Relaxed crystal structures

SiF4 (I-43m), relaxed in r2SCAN:
{"group": "I-43m", "cell": {"a": 5.368}, "sites": [["Si", "2a", 0, 0, 0], ["F", "8c", 0.1679, 0.1679, 0.1679]]}

Cs2SiSb2 (Ibam), relaxed in r2SCAN:
{"group": "Ibam", "cell": {"a": 15.376, "b": 8.027, "c": 7.066}, "sites": [["Cs", "8j", 0.359, 0.1691, 0], ["Si", "4a", 0, 0, 0.25], ["Sb", "8j", 0.0961, 0.1548, 0]]}

SiI4 (I-42m), relaxed in r2SCAN:
{"group": "I-42m", "cell": {"a": 6.558, "c": 11.221}, "sites": [["Si", "2a", 0, 0, 0], ["I", "8i", 0.2145, 0.2145, 0.1265]]}

SiTe2 (Ibam), relaxed in r2SCAN:
{"group": "Ibam", "cell": {"a": 9.843, "b": 7.054, "c": 6.493}, "sites": [["Si", "4a", 0, 0, 0.25], ["Te", "8j", 0.1293, 0.2066, 0]]}

SiTe2 (I-42d), relaxed in r2SCAN:
{"group": "I-42d", "cell": {"a": 6.472, "c": 9.916}, "sites": [["Si", "4a", 0, 0, 0], ["Te", "8d", 0.2309, 0.25, 0.125]]}

SiTe4 (P-4), relaxed in r2SCAN:
{"group": "P-4", "cell": {"a": 5.637, "c": 5.793}, "sites": [["Si", "1a", 0, 0, 0], ["Te", "4h", 0.1814, 0.3391, 0.2335]]}

AlSiTe3 (P-31m), relaxed in SCAN:
{"group": "P-31m", "cell": {"a": 6.869, "c": 7.368}, "sites": [["Al", "2c", "1/3", "2/3", 0], ["Si", "2e", 0, 0, 0.1545], ["Te", "6k", 0.3546, 0, 0.2396]]}

AlSiTe3 (P-31m), relaxed in r2SCAN:
{"group": "P-31m", "cell": {"a": 6.89, "c": 7.449}, "sites": [["Al", "2c", "1/3", "2/3", 0], ["Si", "2e", 0, 0, 0.1533], ["Te", "6k", 0.3535, 0, 0.2374]]}

SbSiTe3 (R-3), relaxed in SCAN:
{"group": "R-3", "cell": {"a": 7.231, "c": 22.148}, "sites": [["Sb", "6c", 0, 0, 0.333], ["Si", "6c", 0, 0, 0.0519], ["Te", "18f", 0.3305, -0.0006, 0.0881]]}

SiSe2 (I-42d), relaxed in r2SCAN:
{"group": "I-42d", "cell": {"a": 5.89, "c": 9.152}, "sites": [["Si", "4a", 0, 0, 0], ["Se", "8d", 0.2254, 0.25, 0.125]]}
